Relaxed point defects in Sc4GeSe3 (Pm-3m)

Each is one defect in a periodic cell, named by the atoms that it adds and removes. Nearby atoms may have rearranged, and its site needn't be the most stable one. Unless it was free, the lattice is the bulk crystal's, which may come from another functional.

One Sc vacancy (Ge6Sc23Se18), relaxed in r2SCAN+rVV10:
47
Lattice="-5.4512 -5.4512 5.4512 -5.4512 5.4512 5.4512 -16.3535 0 0" pbc="T T T"
Sc -13.626 0.016 0.024
Ge -10.902 0 0
Ge -5.451 0 0
Sc -2.726 0 0
Ge 0 0 0
Se -16.355 -2.726 2.732
Sc -13.628 -2.726 2.726
Sc -8.172 -2.726 2.727
Se -5.451 -2.726 2.726
Se -19.071 -0.001 2.733
Sc -16.329 0.017 2.728
Se -13.628 0.01 2.726
Sc -10.927 0.017 2.724
Se -8.185 -0.001 2.718
Sc -5.451 -0.001 2.726
Se -16.358 2.726 2.727
Se -10.898 2.726 2.725
Sc -8.172 2.726 2.736
Se -5.451 2.726 2.726
Se -19.08 -2.726 5.45
Sc -10.903 -2.726 5.446
Sc -13.63 0.016 5.427
Se -19.072 2.726 5.449
Sc -16.331 2.726 5.434
Sc -10.926 2.726 5.432
Se -8.184 2.726 5.45
Sc -21.782 -2.726 5.471
Sc -16.376 -2.726 5.469
Se -13.635 -2.726 5.454
Se -8.169 -2.726 5.453
Sc -19.077 -0.016 5.476
Ge -16.354 0 5.451
Ge -10.902 0 5.451
Sc -8.177 0 5.451
Ge -5.451 0 5.451
Sc -21.804 2.726 5.456
Se -13.627 2.726 5.452
Sc -8.181 -2.726 8.167
Se -24.523 0.001 8.185
Sc -21.78 -0.017 8.179
Se -19.079 -0.01 8.177
Sc -16.378 -0.017 8.175
Se -13.636 0.001 8.169
Sc -10.902 0.001 8.177
Se -16.352 2.726 8.171
Sc -8.181 2.726 8.175
Sc -19.081 -0.016 10.878
